Relaxed surfaces of ScAlMgO4 (P21/m)

Miller indices refer to the conventional cell with roughly a = 5.6 Å, b = 3.2 Å, c = 8.5 Å, beta = 102.7°. A slab's termination, or an adsorbate's site, needn't be the most stable one. Unless it was free, the lattice is the bulk crystal's, which may come from another functional.

A (001) slab (4 Al, 4 Mg, 16 O and 4 Sc atoms), relaxed in r2SCAN+rVV10:
28
Lattice="3.2057 0 0 0 5.6562 0 0 0 29.5951" pbc="T T F"
O 0.801 1.566 7.367
O 2.404 4.101 7.444
Mg 2.404 0.498 7.669
Al 0.801 3.26 7.803
O 0.801 3.297 9.613
O 2.404 0.462 9.662
Sc 0.801 1.379 10.63
Sc 2.404 4.274 10.686
O 0.801 5.194 11.649
O 2.404 2.347 11.714
Al 2.404 2.378 13.537
Mg 0.801 5.183 13.635
O 0.801 1.559 13.825
O 2.404 4.093 13.866
O 0.801 5.332 15.729
O 2.404 2.21 15.77
Mg 2.404 4.242 15.96
Al 0.801 1.391 16.058
O 0.801 1.422 17.881
O 2.404 4.232 17.947
Sc 0.801 5.152 18.909
Sc 2.404 2.39 18.965
O 0.801 3.307 19.933
O 2.404 0.472 19.982
Al 2.404 0.509 21.792
Mg 0.801 3.271 21.926
O 2.404 2.203 22.228
O 0.801 5.325 22.151
